Relaxed surfaces of AgZn3GaS5 (P1)

Miller indices refer to the conventional cell with roughly a = 6.4 Å, b = 6.8 Å, c = 10.3 Å, alpha = 70.9°, beta = 90.0°, gamma = 90.0°. A slab's termination, or an adsorbate's site, needn't be the most stable one. Unless it was free, the lattice is the bulk crystal's, which may come from another functional.

A (011) slab (4 Ag, 4 Ga, 20 S and 12 Zn atoms), relaxed in r2SCAN with the first 16 atoms held:
40
Lattice="6.3394 0 0 0.0061 10.1996 0 0 0 26.0683" pbc="T T F"
Ga 3.191 2.171 10.908
S 0.909 2.05 10.953
S 3.806 4.321 11.396
Ag 6.325 4.393 11.352
S 0.848 8.683 12.111
Zn 3.234 8.722 12.15
S 4.022 0.693 12.447
Zn 0.021 0.664 12.57
Zn 3.138 5.164 13.498
S 0.843 5.163 13.605
Zn 0.007 7.274 13.864
S 4.006 7.326 13.855
S 0.624 1.454 14.69
Ag 3.143 1.466 14.719
Zn 0.03 3.695 15.169
S 4.032 3.802 15.168
S 0.814 2.906 7.208
S 4.007 5.245 7.529
Zn 2.952 3.284 7.718
Zn 6.122 4.712 8.05
S 0.511 9.405 8.243
Zn 0.108 1.39 8.815
Ag 2.877 9.593 8.803
S 4.04 1.614 8.871
Zn 3.239 5.803 9.621
S 0.892 5.996 9.591
Ga 0.029 8.087 9.965
S 4.086 7.89 10.175
S 0.892 8.143 15.848
Zn 3.239 7.84 15.998
Ga 0.053 10.177 16.325
S 4.112 9.993 16.444
Ga 3.248 4.472 17.216
Ag 6.019 6.491 17.234
S 0.917 4.304 17.271
Zn 3.002 1.141 17.861
S 3.666 6.563 17.855
Zn 6.167 2.616 18.274
S 0.854 0.607 18.384
S 3.996 2.941 18.799

A (011) slab (4 Ag, 4 Ga, 20 S and 12 Zn atoms), relaxed in r2SCAN with the first 16 atoms held:
40
Lattice="6.3394 0 0 0.0061 10.1996 0 0 0 26.1707" pbc="T T F"
S 0.843 6.498 10.92
Zn 3.229 6.538 10.959
S 4.023 8.707 11.255
Zn 0.022 8.679 11.379
Zn 3.133 2.979 12.307
S 0.838 2.978 12.414
S 4.001 5.141 12.664
Zn 6.341 5.089 12.672
S 0.626 9.468 13.498
Ag 3.144 9.481 13.527
Zn 0.025 1.51 13.977
S 4.027 1.617 13.977
S 0.869 5.971 14.659
Zn 3.211 5.772 14.768
Ga 0.02 8.015 15.147
S 4.08 7.876 15.265
S 0.534 7.231 7.139
S 3.983 9.822 7.597
Ag 2.924 7.56 7.665
Zn 6.047 9.078 8.078
S 0.832 3.734 8.18
Ga 0.073 5.759 8.768
S 4.075 5.693 8.941
Zn 2.899 3.736 8.98
Ga 3.184 10.163 9.654
S 0.882 10.122 9.777
Ag 0.013 2.335 10.079
S 3.835 2.109 10.266
Ga 3.209 2.151 16.035
S 0.899 2.13 16.081
S 3.827 4.325 16.51
Ag 0.053 4.553 16.671
Zn 6.152 0.49 17.16
S 0.849 8.639 17.236
Zn 3.31 8.729 17.305
S 3.983 0.741 17.673
Zn 2.852 5.511 18.264
Zn 6.083 6.88 18.485
S 0.826 5.038 19.02
S 3.959 7.345 19.013

A (010) slab (4 Ag, 4 Ga, 20 S and 12 Zn atoms), relaxed in r2SCAN with the first 16 atoms held:
40
Lattice="6.3394 0 0 0.0011 10.1934 0 0 0 26.0538" pbc="T T F"
S 0.864 0.197 10.898
Zn 3.207 10.167 10.86
S 3.802 7.954 11.329
Ag 6.321 8.037 11.338
S 0.621 3.664 12.146
Ag 3.14 3.656 12.177
Ga 0.015 1.503 12.544
S 4.075 1.32 12.552
Zn 3.134 7.318 13.502
S 0.839 7.251 13.586
Zn 0.026 5.13 13.907
S 4.028 5.215 13.973
S 0.843 0.749 14.585
Zn 3.229 0.755 14.641
Zn 0.003 8.751 15.093
S 4.002 8.797 15.118
S 0.776 9.565 7.155
S 3.993 7.368 7.634
Zn 2.913 9.357 7.74
Zn 6.174 7.79 8.13
S 0.775 3.004 8.198
S 4.023 0.84 8.823
Zn 0.094 0.902 8.772
Zn 2.869 2.828 8.89
S 0.899 6.415 9.566
Ga 3.177 6.572 9.619
S 4.033 4.482 9.903
Zn 0.037 4.257 9.96
S 0.907 4.284 15.868
Ga 3.202 4.461 15.985
S 4.019 2.305 16.187
Zn 0.027 2.212 16.337
Ag 6.038 6.015 17.225
S 0.882 8.212 17.207
Zn 3.303 7.937 17.252
S 3.673 5.722 17.759
Ag 2.949 1.04 18.089
Ga 6.065 9.772 18.333
S 0.566 1.588 18.49
S 4.075 9.235 19.024

A (012) slab (6 Ag, 6 Ga, 30 S and 18 Zn atoms), relaxed in r2SCAN with the first 24 atoms held:
60
Lattice="6.3394 0 0 0.0111 13.894 0 0 0 27.9741" pbc="T T F"
S 0.848 13.794 11.509
Zn 3.234 13.847 11.527
S 4.027 6.026 11.824
Zn 0.025 5.931 11.873
S 0.619 3.716 12.462
Ag 3.138 3.741 12.482
Ag 6.325 9.626 12.778
S 3.806 9.582 12.85
Ga 3.191 7.444 13.389
S 0.909 7.357 13.484
Zn 6.346 13.333 13.711
S 4.006 13.375 13.68
Zn 3.138 11.287 14.341
S 0.843 11.334 14.437
Ga 0.013 3.168 14.59
S 4.074 3.098 14.759
S 0.863 1.126 15.082
Zn 3.205 0.997 15.269
S 4.022 6.824 15.431
Zn 0.021 6.855 15.554
S 0.842 4.703 16.133
Zn 3.228 4.756 16.151
S 4.032 10.829 16.447
Zn 0.03 10.734 16.496
S 3.969 1.334 7.065
Zn 6.034 0.891 7.772
S 0.562 12.704 7.799
S 3.666 4.843 8.108
Ag 2.944 13.262 8.159
Ga 3.233 2.724 8.678
Ag 6.018 4.724 8.672
S 0.894 2.557 8.827
S 3.979 8.583 8.962
Zn 3.202 6.503 9.61
Zn 6.082 8.482 9.631
S 0.872 6.554 9.848
Ga 0.016 12.255 9.903
S 4.074 12.176 10.159
Zn 3.236 10.029 10.536
S 0.896 10.244 10.508
S 4 2.025 10.809
Zn 6.335 2.044 10.891
S 0.644 8.51 17.122
Ag 3.201 8.514 17.17
S 3.862 0.517 17.48
Ag 0.085 0.855 17.464
Ga 3.2 12.293 17.979
S 0.898 12.281 18.063
Zn 0.071 4.145 18.343
S 4.005 4.195 18.309
Zn 2.76 2.215 18.533
Ga 0.07 7.9 19.23
Zn 2.943 5.922 19.267
S 0.757 2.269 19.408
S 4.113 7.839 19.569
Zn 6.177 11.213 19.721
S 0.787 5.863 19.833
Zn 2.953 9.715 20.06
S 3.992 11.718 20.077
S 0.817 9.457 20.759

A (01-1) slab (6 Ag, 6 Ga, 30 S and 18 Zn atoms), relaxed in r2SCAN with the first 24 atoms held:
60
Lattice="6.3394 0 0 -0.0038 13.8804 0 0 0 27.9671" pbc="T T F"
S 0.839 10.205 11.459
Zn 3.225 10.186 11.511
S 3.802 4.223 11.828
Ag 6.321 4.293 11.874
Zn 3.207 6.407 12.415
S 0.865 6.59 12.551
Zn 0.026 0.536 12.844
S 4.028 0.582 12.941
S 0.839 2.572 13.52
Zn 3.134 2.669 13.476
Zn 0.018 10.704 13.63
S 4.019 10.828 13.604
S 0.906 12.754 14.209
Ga 3.188 12.845 14.3
S 4.076 6.839 14.534
Ga 0.016 7.006 14.61
S 0.622 9.112 15.237
Ag 3.141 9.091 15.261
Zn 0.003 3.224 15.544
S 4.002 3.254 15.588
S 0.844 5.407 16.087
Zn 3.23 5.387 16.139
S 3.803 13.305 16.456
Ag 6.322 13.375 16.503
S 3.678 8.907 7.055
Ag 5.998 9.353 7.659
S 0.843 11.536 7.864
Zn 2.904 10.659 8.129
S 3.973 5.336 8.229
Zn 3.189 7.473 8.74
S 3.946 1.749 8.832
Zn 6.125 5.464 8.81
S 0.837 7.424 8.895
S 0.916 3.631 9.524
Zn 6.033 1.714 9.553
Ga 3.233 3.718 9.62
S 4.034 11.671 9.926
Ga 6.33 11.773 9.895
Ag 3.161 0.107 10.548
S 0.636 13.867 10.675
Zn 6.325 8.068 10.908
S 3.989 8.042 10.977
Zn 3.196 1.622 17.022
S 0.846 1.805 17.186
Zn 0.047 9.584 17.459
S 4.053 9.76 17.578
S 4.05 6.053 18.234
Ga 2.972 7.982 18.244
S 0.827 11.622 18.172
Zn 3.11 11.841 18.17
Zn 0.121 5.87 18.293
S 0.899 7.987 18.937
S 4.049 2.126 19.171
Ga 0.038 2.325 19.26
Ag 2.795 4.252 19.435
Zn 6.068 12.818 19.723
S 0.439 4.397 20.011
Zn 2.954 0.411 20.184
S 3.954 12.307 20.275
S 0.778 0.711 20.722
